Relaxed point defects in B12Si2Mg (Pbam)

Each is one defect in a periodic cell, named by the atoms that it adds and removes. Nearby atoms may have rearranged, and its site needn't be the most stable one. Unless it was free, the lattice is the bulk crystal's, which may come from another functional.

B in place of one Mg atom (B97Mg7Si16, charge -1), loosely relaxed in r2SCAN:
120
Lattice="0 8.4234 -6.0916 0 8.4234 6.0916 11.0037 0 0" pbc="T T T"
B 10.14 8.715 -4.651
B 0.867 8.173 -4.64
B 6.361 8.148 -4.428
B 4.623 8.703 -4.448
B 10.528 5.641 -4.022
B 5.047 7.015 -3.969
B 5.955 9.829 -3.961
B 0.455 11.199 -3.966
B 9.29 4.699 -3.084
B 1.096 5.536 -3.067
Si 1.843 7.462 -3.052
Si 7.342 5.187 -3.034
B 6.625 7.118 -3.027
B 3.825 7.945 -3.025
B 7.177 8.887 -3.023
Si 9.14 9.391 -3.048
B 4.374 9.72 -3.023
B 9.868 11.333 -3.038
Si 3.644 11.657 -3.034
B 1.675 12.148 -3.037
B 10.498 5.639 -2.122
B 5.061 7.003 -2.084
B 5.946 9.828 -2.076
B 0.423 11.221 -2.106
B 10.066 3.953 -1.682
B 0.764 4.492 -1.705
B 6.369 8.146 -1.619
B 4.637 8.684 -1.615
B 10.126 12.375 -1.642
B 0.864 12.916 -1.642
B 10.119 8.668 -1.457
B 4.682 3.932 -1.401
B 6.406 4.47 -1.422
B 0.857 8.134 -1.444
B 4.606 12.363 -1.425
B 6.36 12.899 -1.423
B 1.812 3.044 -1.334
B 5.97 2.821 -0.957
B 5.108 5.58 -0.963
B 10.562 7.019 -0.987
B 0.402 9.788 -0.997
B 5.907 11.254 -0.974
B 5.058 14.014 -0.971
B 0.534 1.457 -0.929
Mg 3.423 6.959 -0.17
Mg 1.968 11.28 -0.234
Mg 9.099 13.997 -0.086
B 1.686 0.492 0.041
Si 3.649 1.144 0.025
B 9.967 1.282 -0.001
B 4.489 2.943 0.044
Si 9.24 3.178 -0.004
B 7.203 3.753 0.031
B 3.904 4.629 0.024
Si 1.864 4.84 -0.021
B 6.601 5.454 0.031
B 1.077 7.108 -0.017
Si 7.285 7.364 0.017
B 9.337 7.946 0.005
B 1.649 8.875 -0.007
Si 3.713 9.427 0.036
B 9.914 9.653 -0.005
B 4.409 11.377 0.032
Si 9.193 11.585 -0.013
B 7.135 12.165 0.029
B 3.818 13.105 0.026
Si 1.783 13.709 0.003
B 6.556 13.875 0.03
B 1.081 15.633 0.001
Mg 3.605 15.599 0.019
Si 7.284 15.798 0.016
B 9.357 16.403 -0.014
Mg 7.437 1.339 0.077
Mg 7.383 9.767 0.055
Mg 9.06 5.555 0.193
B 0.463 1.424 1.015
B 5.968 2.837 1.029
B 5.08 5.599 1.012
B 10.601 7.03 0.99
B 0.421 9.804 0.966
B 5.897 11.259 1.044
B 5.049 14.018 1.025
B 10.566 15.491 0.979
B 0.884 8.144 1.439
B 10.138 8.677 1.449
B 4.653 3.937 1.474
B 6.391 4.483 1.481
B 4.579 12.367 1.49
B 6.34 12.901 1.485
B 10.163 3.926 1.648
B 0.871 4.437 1.645
B 10.111 12.384 1.597
B 0.842 12.923 1.604
B 6.361 8.148 1.662
B 4.63 8.684 1.668
B 0.412 11.23 2.03
B 10.585 5.611 2.108
B 5.049 7.006 2.115
B 5.941 9.83 2.141
B 9.332 4.694 3.045
B 1.141 5.513 3.038
Si 9.143 9.379 3.042
B 9.807 11.341 2.98
B 1.613 12.165 3.012
Si 7.361 5.19 3.075
B 6.622 7.12 3.072
Si 1.867 7.462 3.053
B 3.83 7.946 3.07
B 7.177 8.884 3.069
B 4.378 9.707 3.083
Si 3.627 11.613 3.162
B 0.328 11.249 3.868
B 10.572 5.643 3.98
B 5.047 7.013 4.013
B 5.964 9.827 4.028
B 6.362 8.148 4.479
B 4.625 8.703 4.497
B 0.906 8.21 4.647
B 10.168 8.745 4.635
B 10.597 7.089 5.071

B in place of one Mg atom (B97Mg7Si16, charge -3), loosely relaxed in r2SCAN:
120
Lattice="0 8.4234 -6.0916 0 8.4234 6.0916 11.0037 0 0" pbc="T T T"
B 10.55 7.132 -4.982
B 0.583 9.884 -4.878
B 0.858 8.145 -4.606
B 10.167 8.801 -4.643
B 6.353 8.149 -4.459
B 4.603 8.712 -4.453
B 10.547 5.685 -3.964
B 5.034 7.017 -3.995
B 5.961 9.823 -3.986
B 0.399 11.222 -3.809
Si 7.359 5.197 -3.052
B 6.61 7.116 -3.053
Si 3.626 11.654 -3.051
B 9.321 4.727 -3.046
B 1.126 5.526 -3.027
Si 1.836 7.468 -3.021
B 3.812 7.949 -3.037
B 7.17 8.883 -3.043
Si 9.131 9.437 -3.041
B 4.372 9.725 -3.036
B 9.824 11.389 -2.976
B 1.649 12.18 -2.994
B 10.586 5.631 -2.085
B 5.045 6.997 -2.103
B 5.94 9.823 -2.096
B 0.387 11.295 -2.018
B 10.156 3.934 -1.678
B 0.857 4.433 -1.68
B 6.354 8.139 -1.636
B 4.62 8.679 -1.63
B 10.087 12.449 -1.612
B 0.847 12.975 -1.62
B 4.679 3.895 -1.452
B 6.408 4.467 -1.454
B 10.115 8.714 -1.455
B 4.613 12.365 -1.455
B 6.362 12.904 -1.454
B 0.851 8.227 -1.441
B 6.011 2.817 -1.006
B 5.084 5.555 -0.984
B 10.619 7.066 -0.974
B 0.368 9.865 -0.97
B 5.912 11.256 -0.998
B 5.059 14.014 -0.999
Mg 3.211 6.734 -0.303
B 1.625 0.505 -0.002
Si 3.666 1.165 0
Mg 7.511 1.346 0
B 9.985 1.289 -0.001
B 1.679 2.157 -0.004
B 4.564 2.922 -0.002
Si 9.29 3.171 -0.001
B 7.231 3.753 0.002
Si 1.861 4.225 0.004
B 3.889 4.536 -0.002
B 6.587 5.448 0.001
Mg 9.163 5.557 0.003
B 1.117 7.244 0.003
Si 7.289 7.358 0
B 9.341 7.967 -0.001
B 1.607 8.962 0.001
Si 3.675 9.404 0.012
B 9.88 9.693 0
Mg 7.401 9.768 0.023
Mg 1.927 11.322 -0.013
B 4.409 11.367 -0.003
Si 9.167 11.641 -0.001
B 7.142 12.181 -0.001
B 3.823 13.108 -0.003
Si 1.772 13.746 0
B 6.565 13.881 -0.002
Mg 9.186 14.055 -0.005
Mg 3.603 15.578 -0.028
B 1.097 15.687 -0.004
Si 7.302 15.792 -0.003
B 9.382 16.385 -0.001
B 6.008 2.823 1.006
B 5.057 5.578 0.979
B 10.62 7.065 0.971
B 0.37 9.866 0.969
B 5.91 11.26 0.995
B 5.057 14.017 0.994
B 4.672 3.906 1.446
B 0.855 8.225 1.441
B 4.611 12.367 1.45
B 6.397 4.476 1.451
B 10.119 8.712 1.454
B 6.359 12.907 1.45
B 6.35 8.14 1.635
B 4.62 8.683 1.634
B 10.09 12.45 1.608
B 0.85 12.973 1.618
B 10.156 3.933 1.676
B 0.857 4.434 1.68
B 0.388 11.293 2.014
B 10.584 5.629 2.086
B 5.033 6.998 2.085
B 5.941 9.824 2.102
B 9.318 4.726 3.042
Si 7.355 5.199 3.047
B 1.126 5.53 3.028
B 6.607 7.118 3.047
Si 1.849 7.464 3.009
B 3.814 7.953 3.035
B 7.173 8.884 3.043
Si 9.134 9.436 3.038
B 4.377 9.727 3.038
B 9.826 11.39 2.973
Si 3.629 11.653 3.046
B 1.651 12.18 2.994
B 0.4 11.221 3.805
B 10.546 5.685 3.961
B 5.036 7.019 3.984
B 5.967 9.824 3.989
B 6.357 8.149 4.456
B 4.608 8.714 4.45
B 0.861 8.142 4.597
B 10.17 8.802 4.64
B 0.585 9.882 4.872
B 10.55 7.132 4.977

B in place of one Mg atom (B97Mg7Si16, charge -2, atomic moments summing to 0.6 μB), loosely relaxed in r2SCAN:
120
Lattice="0 8.4234 -6.0916 0 8.4234 6.0916 11.0037 0 0" pbc="T T T"
B 10.567 7.102 -5.056
B 0.503 9.877 -4.958
B 0.861 8.168 -4.621
B 10.141 8.759 -4.644
B 6.352 8.154 -4.458
B 4.604 8.715 -4.45
B 10.547 5.668 -3.985
B 5.036 7.018 -3.997
B 5.961 9.83 -3.985
B 0.41 11.238 -3.856
B 9.321 4.723 -3.052
Si 7.36 5.197 -3.056
B 6.613 7.118 -3.056
Si 3.629 11.66 -3.059
B 1.12 5.534 -3.04
Si 1.841 7.477 -3.027
B 3.816 7.954 -3.04
B 7.169 8.885 -3.045
Si 9.128 9.427 -3.039
B 4.372 9.73 -3.036
B 9.833 11.374 -2.994
B 1.656 12.179 -3.006
B 10.577 5.637 -2.094
B 5.049 7 -2.108
B 5.943 9.827 -2.098
B 0.401 11.273 -2.041
B 10.149 3.944 -1.673
B 0.854 4.454 -1.677
B 6.356 8.141 -1.639
B 4.624 8.683 -1.633
B 10.099 12.424 -1.616
B 0.853 12.957 -1.624
B 4.681 3.907 -1.452
B 6.411 4.474 -1.455
B 10.116 8.705 -1.453
B 4.615 12.363 -1.456
B 6.364 12.902 -1.454
B 0.852 8.216 -1.44
B 6.009 2.827 -1.01
B 5.093 5.565 -0.984
B 10.615 7.06 -0.976
B 0.374 9.853 -0.975
B 5.914 11.255 -0.998
B 5.063 14.012 -1.002
Mg 3.24 6.778 -0.326
B 1.625 0.507 -0.003
Si 3.684 1.168 0
B 9.959 1.288 -0.001
Mg 7.472 1.351 0.004
B 1.737 2.202 -0.004
B 4.566 2.939 -0.002
Si 9.27 3.188 -0.001
B 7.225 3.758 0.002
Si 1.87 4.307 0.002
B 3.897 4.559 -0.002
B 6.594 5.455 0.002
Mg 9.15 5.566 0.005
B 1.116 7.224 0.003
Si 7.283 7.372 0
B 9.34 7.963 -0.001
B 1.613 8.949 0.002
Si 3.687 9.394 0.014
B 9.885 9.684 0
Mg 7.393 9.762 0.024
Mg 1.934 11.304 -0.018
B 4.411 11.366 -0.003
Si 9.179 11.621 -0.001
B 7.147 12.177 0
B 3.83 13.106 -0.003
Si 1.787 13.725 0
B 6.565 13.878 -0.002
Mg 9.128 14.017 -0.003
Mg 3.622 15.564 -0.029
B 1.09 15.659 -0.004
Si 7.285 15.803 -0.003
B 9.359 16.408 -0.001
B 6.004 2.834 1.011
B 5.064 5.591 0.98
B 10.616 7.06 0.974
B 0.376 9.855 0.975
B 5.912 11.26 0.998
B 5.061 14.015 0.997
B 4.673 3.919 1.446
B 0.856 8.215 1.441
B 6.399 4.484 1.452
B 10.121 8.704 1.453
B 4.613 12.366 1.452
B 6.362 12.905 1.452
B 6.35 8.142 1.639
B 4.623 8.686 1.638
B 10.103 12.424 1.612
B 0.857 12.955 1.622
B 10.15 3.943 1.67
B 0.855 4.455 1.678
B 0.403 11.272 2.037
B 10.576 5.635 2.095
B 5.033 7.002 2.088
B 5.943 9.828 2.105
B 9.318 4.723 3.047
B 1.122 5.537 3.041
B 6.609 7.121 3.05
Si 1.855 7.473 3.013
B 3.818 7.957 3.039
B 7.172 8.886 3.044
Si 9.13 9.426 3.037
B 4.378 9.732 3.04
B 9.835 11.375 2.99
B 1.658 12.179 3.007
Si 7.356 5.201 3.052
Si 3.632 11.658 3.055
B 0.41 11.238 3.852
B 10.547 5.668 3.982
B 5.038 7.02 3.985
B 5.968 9.831 3.989
B 4.61 8.717 4.448
B 6.356 8.154 4.455
B 0.864 8.165 4.611
B 10.143 8.759 4.642
B 0.504 9.875 4.953
B 10.568 7.102 5.051

B in place of one Mg atom (B97Mg7Si16, charge -4, atomic moments summing to 0.5 μB), loosely relaxed in r2SCAN:
120
Lattice="0 8.4234 -6.0916 0 8.4234 6.0916 11.0037 0 0" pbc="T T T"
B 10.543 7.122 -5.012
B 0.566 9.898 -4.886
B 0.85 8.153 -4.655
B 10.177 8.805 -4.646
B 6.36 8.152 -4.452
B 4.617 8.717 -4.463
B 10.549 5.698 -3.962
B 5.039 7.026 -3.998
B 5.969 9.826 -3.984
B 0.389 11.214 -3.793
Si 1.807 7.549 -3.071
B 9.328 4.733 -3.034
Si 7.357 5.201 -3.043
B 1.125 5.539 -3.018
B 6.609 7.118 -3.048
B 3.821 7.966 -3.035
B 7.174 8.882 -3.037
Si 9.135 9.438 -3.041
B 4.386 9.733 -3.035
B 9.82 11.39 -2.965
Si 3.63 11.657 -3.046
B 1.645 12.173 -2.983
B 10.585 5.639 -2.073
B 5.043 7.007 -2.099
B 5.947 9.828 -2.094
B 0.38 11.296 -2.008
B 10.168 3.942 -1.665
B 0.87 4.441 -1.667
B 6.351 8.142 -1.629
B 4.627 8.693 -1.625
B 10.083 12.453 -1.604
B 0.842 12.971 -1.61
B 4.684 3.908 -1.43
B 6.402 4.485 -1.439
B 0.846 8.243 -1.439
B 10.111 8.723 -1.447
B 4.615 12.366 -1.441
B 6.362 12.906 -1.442
Mg 2.813 6.266 -1.095
B 6.019 2.83 -0.987
B 10.619 7.075 -0.962
B 0.364 9.874 -0.959
B 5.911 11.256 -0.984
B 5.064 14.022 -0.983
B 5.074 5.582 -0.942
Mg 3.569 15.61 -0.068
B 1.716 0.475 -0.027
Si 3.642 1.174 0.007
Mg 7.51 1.349 0.008
B 9.981 1.286 -0.005
B 1.627 2.149 -0.002
B 4.566 2.924 0.009
Si 9.296 3.173 0.005
B 7.234 3.768 0.01
Si 1.852 4.129 0.046
B 3.889 4.548 0.029
B 6.579 5.465 0.02
Mg 9.157 5.565 0.03
B 1.152 7.254 -0.006
Si 7.282 7.378 0.011
B 9.345 7.973 0.006
B 1.618 8.968 0
Si 3.679 9.329 0.019
B 9.882 9.699 0.01
Mg 1.972 11.309 -0.049
B 4.403 11.352 0.008
Si 9.171 11.655 0.013
B 7.141 12.184 0.011
B 3.826 13.112 0.005
Si 1.767 13.742 0.005
B 6.568 13.887 0.009
Mg 9.186 14.061 -0.014
B 1.059 15.664 -0.014
Si 7.31 15.805 0.007
B 9.358 16.392 -0.001
Mg 7.396 9.769 0.052
B 6.012 2.833 1.006
B 5.051 5.606 1.002
B 10.639 7.065 0.962
B 0.383 9.871 0.969
B 5.906 11.263 1.004
B 5.055 14.027 0.994
B 0.882 8.22 1.434
B 4.678 3.92 1.459
B 6.397 4.488 1.462
B 10.137 8.71 1.457
B 4.612 12.373 1.457
B 6.358 12.911 1.459
B 10.101 12.46 1.618
B 0.86 12.978 1.625
B 10.157 3.932 1.686
B 0.849 4.429 1.699
B 6.354 8.146 1.652
B 4.629 8.687 1.653
B 0.399 11.301 2.016
B 10.59 5.628 2.09
B 5.042 7 2.105
B 5.948 9.83 2.119
B 9.317 4.728 3.048
B 1.129 5.529 3.039
Si 1.863 7.46 3.008
Si 9.152 9.439 3.045
B 9.842 11.395 2.981
B 1.661 12.179 3
Si 7.356 5.205 3.06
B 6.618 7.128 3.062
B 3.83 7.959 3.053
B 7.189 8.891 3.053
B 4.395 9.73 3.058
Si 3.64 11.653 3.062
B 0.412 11.22 3.81
B 10.546 5.687 3.97
B 5.053 7.03 3.997
B 5.985 9.832 4.005
B 6.374 8.158 4.468
B 4.636 8.725 4.474
B 0.867 8.133 4.596
B 10.19 8.802 4.641
B 0.585 9.882 4.873
B 10.551 7.124 5

B in place of one Si atom (B97Mg8Si15, charge +1), loosely relaxed in r2SCAN:
120
Lattice="0 8.4234 -6.0916 0 8.4234 6.0916 11.0037 0 0" pbc="T T T"
B 0.416 9.806 -5.059
B 10.559 7.048 -5.041
B 0.847 8.173 -4.614
B 10.126 8.699 -4.499
B 6.419 8.175 -4.435
B 4.685 8.712 -4.445
B 10.556 5.61 -3.978
B 5.094 7.027 -3.983
B 6.002 9.867 -3.975
B 0.442 11.212 -3.977
B 9.326 4.666 -3.05
Si 1.891 7.427 -3.05
B 9.125 9.482 -3.052
Si 7.374 5.189 -3.049
B 1.138 5.498 -3.05
B 6.694 7.134 -3.05
B 3.857 7.962 -3.049
B 7.363 8.976 -3.049
B 4.405 9.746 -3.049
B 9.832 11.204 -3.049
Si 3.644 11.67 -3.049
B 1.673 12.164 -3.048
B 10.555 5.612 -2.12
B 5.094 7.028 -2.117
B 6.001 9.869 -2.122
B 0.44 11.214 -2.123
B 6.42 8.177 -1.665
B 4.685 8.714 -1.652
B 10.118 12.335 -1.662
B 10.14 3.929 -1.643
B 0.868 4.471 -1.645
B 10.129 8.695 -1.591
B 0.845 12.901 -1.648
B 4.637 3.958 -1.459
B 6.374 4.476 -1.458
B 0.848 8.17 -1.487
B 4.633 12.389 -1.453
B 6.367 12.911 -1.455
B 10.561 7.044 -1.057
B 0.412 1.383 -0.97
B 5.929 2.835 -1.006
B 5.091 5.603 -1.013
B 0.418 9.804 -1.04
B 5.927 11.273 -1.008
B 5.077 14.028 -1.001
B 10.566 15.459 -0.982
B 9.316 7.954 -0.061
B 9.889 9.662 -0.062
Mg 7.405 9.768 -0.076
Mg 1.908 11.297 -0.065
B 1.662 0.467 0.024
Si 3.733 1.058 0.005
Mg 1.906 2.874 0.04
B 4.424 2.982 -0.004
Si 9.214 3.157 0.004
B 7.168 3.75 -0.003
B 3.837 4.694 -0.008
Si 1.778 5.262 -0.006
B 6.585 5.462 -0.006
Mg 9.09 5.544 -0.015
Mg 3.606 7.091 -0.037
B 1.074 7.179 -0.03
Si 7.287 7.375 -0.006
B 1.663 8.89 -0.031
Si 3.733 9.484 -0.012
B 4.424 11.407 -0.002
Si 9.213 11.58 -0.012
B 7.168 12.174 -0.004
B 3.837 13.118 0.002
Si 1.777 13.686 0.001
B 6.585 13.886 -0.001
Mg 9.089 13.968 0.028
Mg 3.606 15.515 0.022
B 1.073 15.603 0.023
Si 7.286 15.801 -0.003
B 9.888 1.238 0.056
Mg 7.405 1.344 0.075
B 9.315 16.377 0.054
B 5.928 2.851 1
B 5.078 5.606 0.996
B 10.567 7.038 0.973
B 0.414 9.809 0.965
B 5.93 11.261 0.997
B 5.093 14.029 1.008
B 4.633 3.965 1.447
B 6.367 4.488 1.448
B 0.842 8.172 1.418
B 10.128 8.676 1.412
B 4.637 12.383 1.453
B 6.374 12.901 1.451
B 0.847 4.477 1.642
B 6.366 8.159 1.637
B 4.637 8.701 1.64
B 10.141 12.351 1.635
B 0.869 12.894 1.638
B 10.119 3.911 1.654
B 10.532 5.608 2.1
B 5.049 7.016 2.099
B 5.957 9.844 2.1
B 0.45 11.212 2.089
B 9.301 4.661 3.042
Si 7.357 5.191 3.043
B 1.107 5.515 3.043
B 6.634 7.123 3.042
Si 1.839 7.451 3.041
B 3.811 7.956 3.041
B 7.185 8.902 3.043
Si 9.141 9.399 3.043
B 4.371 9.737 3.042
B 9.877 11.319 3.042
Si 3.643 11.665 3.042
B 1.681 12.149 3.042
B 10.531 5.609 3.987
B 5.047 7.018 3.984
B 5.956 9.846 3.986
B 0.449 11.214 3.993
B 6.366 8.16 4.447
B 4.636 8.702 4.445
B 0.841 8.17 4.665
B 10.127 8.674 4.675

B in place of one Si atom (B97Mg8Si15, charge -1), loosely relaxed in r2SCAN:
120
Lattice="0 8.4234 -6.0916 0 8.4234 6.0916 11.0037 0 0" pbc="T T T"
B 10.6 7.058 -5.096
B 0.899 8.174 -4.645
B 10.157 8.7 -4.642
B 6.349 8.163 -4.465
B 4.583 8.775 -4.544
B 10.559 5.627 -3.995
B 5.033 7.041 -4.019
B 5.948 9.835 -3.998
B 0.459 11.224 -3.993
B 9.322 4.687 -3.052
B 6.609 7.125 -3.059
Si 1.859 7.458 -3.052
B 3.814 7.975 -3.082
B 7.17 8.893 -3.055
Si 9.146 9.39 -3.051
B 4.364 9.732 -3.065
Si 7.35 5.186 -3.047
B 1.129 5.518 -3.05
B 9.877 11.33 -3.043
Si 3.638 11.66 -3.048
B 1.676 12.165 -3.042
B 10.555 5.622 -2.108
B 5.033 7.013 -2.126
B 5.939 9.837 -2.113
B 0.447 11.226 -2.102
B 4.622 8.697 -1.657
B 10.139 3.938 -1.648
B 0.865 4.479 -1.646
B 6.353 8.15 -1.649
B 10.134 12.365 -1.636
B 0.87 12.913 -1.634
B 6.364 4.465 -1.453
B 0.872 8.152 -1.454
B 10.126 8.679 -1.456
B 4.617 12.384 -1.455
B 6.363 12.912 -1.452
B 4.617 3.897 -1.433
B 0.458 1.387 -0.992
B 5.937 2.817 -0.998
B 5.053 5.561 -1.009
B 10.579 7.036 -1.002
B 0.42 9.796 -1
B 5.915 11.266 -1.01
B 5.058 14.034 -0.987
Mg 2.137 2.749 -0.094
B 1.761 0.477 -0.001
B 3.755 0.999 -0.001
B 9.958 1.247 -0.001
Mg 7.405 1.336 0.004
B 4.446 2.792 0.002
Si 9.229 3.152 -0.001
B 7.165 3.744 -0.001
B 3.835 4.633 0.001
Si 1.783 5.213 0.004
B 6.556 5.447 -0.001
Mg 9.083 5.55 0.012
Mg 3.583 7.063 -0.009
B 1.077 7.166 -0.001
Si 7.267 7.369 -0.002
B 9.337 7.946 -0.001
B 1.656 8.888 -0.001
Si 3.706 9.474 0
B 9.922 9.655 -0.002
Mg 7.389 9.766 0.004
Mg 1.905 11.303 -0.015
B 4.421 11.401 -0.001
Si 9.203 11.564 -0.002
B 7.153 12.175 -0.001
B 3.832 13.12 -0.001
Si 1.809 13.717 0
B 6.57 13.885 -0.001
Mg 9.105 13.991 0.004
B 1.101 15.624 -0.001
Mg 3.602 15.667 -0.003
Si 7.291 15.806 -0.001
B 9.362 16.387 -0.001
B 0.466 1.396 0.988
B 5.938 2.819 0.996
B 5.055 5.563 1.01
B 10.579 7.038 0.999
B 0.421 9.798 0.998
B 5.916 11.268 1.007
B 5.059 14.036 0.987
B 4.618 3.899 1.434
B 6.364 4.466 1.452
B 0.873 8.153 1.452
B 10.127 8.681 1.454
B 4.618 12.386 1.452
B 6.363 12.913 1.451
B 10.142 3.938 1.645
B 0.867 4.478 1.645
B 6.352 8.148 1.646
B 10.134 12.365 1.633
B 0.87 12.912 1.631
B 4.621 8.695 1.655
B 10.556 5.621 2.11
B 5.034 7.011 2.122
B 5.94 9.835 2.113
B 0.446 11.225 2.095
Si 7.351 5.186 3.046
B 1.129 5.518 3.049
Si 1.86 7.457 3.049
Si 9.145 9.389 3.049
B 9.874 11.33 3.038
Si 3.639 11.66 3.043
B 1.676 12.164 3.039
B 9.323 4.687 3.051
B 6.609 7.125 3.057
B 3.815 7.974 3.081
B 7.17 8.892 3.052
B 4.365 9.731 3.063
B 10.559 5.627 3.996
B 5.032 7.043 4.016
B 5.948 9.836 3.998
B 0.454 11.224 3.983
B 6.35 8.163 4.463
B 4.585 8.775 4.542
B 0.896 8.17 4.642
B 10.153 8.696 4.638
B 10.599 7.055 5.092
